Relaxed structures: TaPt8

A uniaxial stress strained TaPt8 along [100]. Positive strain is tensile. Indices refer to the conventional cell of the ordered crystal (I4/mmm). On the cubic axes of the simpler crystal in which Ta and Pt aren't told apart, [100] is of the type <110>. The atoms and the rest of the lattice relaxed, so that the only stress is the imposed one.

TaPt8 (I4/mmm), relaxed in vdW-DF2 (VASP):
{"group": "I4/mmm", "cell": {"a": 8.749, "c": 4.08}, "sites": [["Pt", "8h", 0.1609, 0.1609, 0.5], ["Pt", "8i", 0, 0.3283, 0], ["Ta", "2a", 0, 0, 0]]}

TaPt8 (I4/mmm), relaxed in r2SCAN+D3(BJ)-ATM (our DFT code):
{"group": "I4/mmm", "cell": {"a": 8.388, "c": 3.926}, "sites": [["Pt", "8h", 0.1622, 0.1622, 0.5], ["Pt", "8i", 0, 0.3298, 0], ["Ta", "2a", 0, 0, 0]]}

TaPt8 (I4/mmm), relaxed in HSE12 (our DFT code):
{"group": "I4/mmm", "cell": {"a": 8.396, "c": 3.889}, "sites": [["Pt", "8h", 0.162, 0.162, 0.5], ["Pt", "8i", 0, 0.3298, 0], ["Ta", "2a", 0, 0, 0]]}

TaPt8 (I4/mmm), relaxed in HSE06 (our DFT code):
{"group": "I4/mmm", "cell": {"a": 8.395, "c": 3.902}, "sites": [["Pt", "8h", 0.162, 0.162, 0.5], ["Pt", "8i", 0, 0.3297, 0], ["Ta", "2a", 0, 0, 0]]}

TaPt8 (I4/mmm), -1.6% uniaxial strain along [100], relaxed in r2SCAN (our DFT code):
{"group": "Immm", "cell": {"a": 3.962, "b": 8.27, "c": 8.428}, "sites": [["Pt", "4g", 0, 0.3301, 0], ["Pt", "4i", 0, 0, 0.3287], ["Pt", "8l", 0, 0.337, 0.3382], ["Ta", "2a", 0, 0, 0]]}

TaPt8 (I4/mmm), -1.6% uniaxial strain along [100], relaxed in PBEsol (our DFT code):
{"group": "Immm", "cell": {"a": 3.945, "b": 8.22, "c": 8.376}, "sites": [["Pt", "4g", 0, 0.3305, 0], ["Pt", "4i", 0, 0, 0.3292], ["Pt", "8l", 0, 0.3367, 0.3378], ["Ta", "2a", 0, 0, 0]]}

TaPt8 (I4/mmm), -1.6% uniaxial strain along [100], relaxed in vdW-DF2 (VASP):
{"group": "Immm", "cell": {"a": 4.116, "b": 8.609, "c": 8.774}, "sites": [["Pt", "4g", 0, 0.3288, 0], ["Pt", "4i", 0, 0, 0.3272], ["Pt", "8l", 0, 0.3381, 0.3395], ["Ta", "2a", 0, 0, 0]]}

TaPt8 (I4/mmm), -1.6% uniaxial strain along [100], relaxed in r2SCAN+D3(BJ)-ATM (our DFT code):
{"group": "Immm", "cell": {"a": 3.958, "b": 8.254, "c": 8.413}, "sites": [["Pt", "4g", 0, 0.3302, 0], ["Pt", "4i", 0, 0, 0.3289], ["Pt", "8l", 0, 0.337, 0.3381], ["Ta", "2a", 0, 0, 0]]}

TaPt8 (I4/mmm), -0.8% uniaxial strain along [100], relaxed in r2SCAN (our DFT code):
{"group": "Immm", "cell": {"a": 3.945, "b": 8.337, "c": 8.416}, "sites": [["Pt", "4g", 0, 0.3299, 0], ["Pt", "4i", 0, 0, 0.3292], ["Pt", "8l", 0, 0.3375, 0.3381], ["Ta", "2a", 0, 0, 0]]}

TaPt8 (I4/mmm), -0.8% uniaxial strain along [100], relaxed in PBEsol (our DFT code):
{"group": "Immm", "cell": {"a": 3.929, "b": 8.286, "c": 8.365}, "sites": [["Pt", "4g", 0, 0.3303, 0], ["Pt", "4i", 0, 0, 0.3296], ["Pt", "8l", 0, 0.3371, 0.3376], ["Ta", "2a", 0, 0, 0]]}

TaPt8 (I4/mmm), -0.8% uniaxial strain along [100], relaxed in vdW-DF2 (VASP):
{"group": "Immm", "cell": {"a": 4.098, "b": 8.679, "c": 8.762}, "sites": [["Pt", "4g", 0, 0.3286, 0], ["Pt", "4i", 0, 0, 0.3278], ["Pt", "8l", 0, 0.3386, 0.3393], ["Ta", "2a", 0, 0, 0]]}

TaPt8 (I4/mmm), -0.8% uniaxial strain along [100], relaxed in r2SCAN+D3(BJ)-ATM (our DFT code):
{"group": "Immm", "cell": {"a": 3.942, "b": 8.321, "c": 8.4}, "sites": [["Pt", "4g", 0, 0.33, 0], ["Pt", "4i", 0, 0, 0.3293], ["Pt", "8l", 0, 0.3374, 0.338], ["Ta", "2a", 0, 0, 0]]}

TaPt8 (I4/mmm), +0.8% uniaxial strain along [100], relaxed in r2SCAN (our DFT code):
{"group": "Immm", "cell": {"a": 3.912, "b": 8.393, "c": 8.471}, "sites": [["Pt", "4g", 0, 0.3301, 0], ["Pt", "4i", 0, 0, 0.3294], ["Pt", "8l", 0, 0.3377, 0.3383], ["Ta", "2a", 0, 0, 0]]}

TaPt8 (I4/mmm), +0.8% uniaxial strain along [100], relaxed in PBEsol (our DFT code):
{"group": "Immm", "cell": {"a": 3.896, "b": 8.342, "c": 8.42}, "sites": [["Pt", "4g", 0, 0.3304, 0], ["Pt", "4i", 0, 0, 0.3298], ["Pt", "8l", 0, 0.3373, 0.3379], ["Ta", "2a", 0, 0, 0]]}

TaPt8 (I4/mmm), +0.8% uniaxial strain along [100], relaxed in vdW-DF2 (VASP):
{"group": "Immm", "cell": {"a": 4.062, "b": 8.735, "c": 8.819}, "sites": [["Pt", "4g", 0, 0.3288, 0], ["Pt", "4i", 0, 0, 0.3281], ["Pt", "8l", 0, 0.339, 0.3397], ["Ta", "2a", 0, 0, 0]]}

TaPt8 (I4/mmm), +0.8% uniaxial strain along [100], relaxed in r2SCAN+D3(BJ)-ATM (our DFT code):
{"group": "Immm", "cell": {"a": 3.909, "b": 8.376, "c": 8.455}, "sites": [["Pt", "4g", 0, 0.3302, 0], ["Pt", "4i", 0, 0, 0.3296], ["Pt", "8l", 0, 0.3377, 0.3382], ["Ta", "2a", 0, 0, 0]]}

TaPt8 (I4/mmm), +1.6% uniaxial strain along [100], relaxed in r2SCAN (our DFT code):
{"group": "Immm", "cell": {"a": 3.895, "b": 8.381, "c": 8.538}, "sites": [["Pt", "4g", 0, 0.3305, 0], ["Pt", "4i", 0, 0, 0.3292], ["Pt", "8l", 0, 0.3376, 0.3388], ["Ta", "2a", 0, 0, 0]]}

TaPt8 (I4/mmm), +1.6% uniaxial strain along [100], relaxed in PBEsol (our DFT code):
{"group": "Immm", "cell": {"a": 3.879, "b": 8.331, "c": 8.487}, "sites": [["Pt", "4g", 0, 0.3308, 0], ["Pt", "4i", 0, 0, 0.3295], ["Pt", "8l", 0, 0.3372, 0.3383], ["Ta", "2a", 0, 0, 0]]}

TaPt8 (I4/mmm), +1.6% uniaxial strain along [100], relaxed in vdW-DF2 (VASP):
{"group": "Immm", "cell": {"a": 4.045, "b": 8.721, "c": 8.889}, "sites": [["Pt", "4g", 0, 0.3294, 0], ["Pt", "4i", 0, 0, 0.3278], ["Pt", "8l", 0, 0.3388, 0.3402], ["Ta", "2a", 0, 0, 0]]}

TaPt8 (I4/mmm), +1.6% uniaxial strain along [100], relaxed in r2SCAN+D3(BJ)-ATM (our DFT code):
{"group": "Immm", "cell": {"a": 3.892, "b": 8.365, "c": 8.522}, "sites": [["Pt", "4g", 0, 0.3306, 0], ["Pt", "4i", 0, 0, 0.3293], ["Pt", "8l", 0, 0.3375, 0.3386], ["Ta", "2a", 0, 0, 0]]}

TaPt8 (I4/mmm), +1.6% uniaxial strain along [100], relaxed in HSE12 (our DFT code):
{"group": "Immm", "cell": {"a": 3.853, "b": 8.376, "c": 8.53}, "sites": [["Pt", "4g", 0, 0.3305, 0], ["Pt", "4i", 0, 0, 0.3296], ["Pt", "8l", 0, 0.3378, 0.3388], ["Ta", "2a", 0, 0, 0]]}

TaPt8 (I4/mmm), +1.6% uniaxial strain along [100], relaxed in HSE06 (our DFT code):
{"group": "Immm", "cell": {"a": 3.867, "b": 8.374, "c": 8.529}, "sites": [["Pt", "4g", 0, 0.3305, 0], ["Pt", "4i", 0, 0, 0.3295], ["Pt", "8l", 0, 0.3377, 0.3387], ["Ta", "2a", 0, 0, 0]]}

TaPt8 (I4/mmm), +1.6% uniaxial strain along [100], other dimensions held, relaxed in r2SCAN (our DFT code):
{"group": "Immm", "cell": {"a": 3.929, "b": 8.404, "c": 8.538}, "sites": [["Pt", "4g", 0, 0.3301, 0], ["Pt", "4i", 0, 0, 0.3289], ["Pt", "8l", 0, 0.3378, 0.3388], ["Ta", "2a", 0, 0, 0]]}

TaPt8 (I4/mmm), +1.6% uniaxial strain along [100], other dimensions held, relaxed in PBEsol (our DFT code):
{"group": "Immm", "cell": {"a": 3.913, "b": 8.353, "c": 8.487}, "sites": [["Pt", "4g", 0, 0.3305, 0], ["Pt", "4i", 0, 0, 0.3294], ["Pt", "8l", 0, 0.3373, 0.3383], ["Ta", "2a", 0, 0, 0]]}

TaPt8 (I4/mmm), +1.6% uniaxial strain along [100], other dimensions held, relaxed in vdW-DF2 (VASP):
{"group": "Immm", "cell": {"a": 4.08, "b": 8.749, "c": 8.889}, "sites": [["Pt", "4g", 0, 0.3288, 0], ["Pt", "4i", 0, 0, 0.3274], ["Pt", "8l", 0, 0.339, 0.3402], ["Ta", "2a", 0, 0, 0]]}

TaPt8 (I4/mmm), +1.6% uniaxial strain along [100], other dimensions held, relaxed in r2SCAN+D3(BJ)-ATM (our DFT code):
{"group": "Immm", "cell": {"a": 3.926, "b": 8.388, "c": 8.522}, "sites": [["Pt", "4g", 0, 0.3302, 0], ["Pt", "4i", 0, 0, 0.3291], ["Pt", "8l", 0, 0.3377, 0.3387], ["Ta", "2a", 0, 0, 0]]}
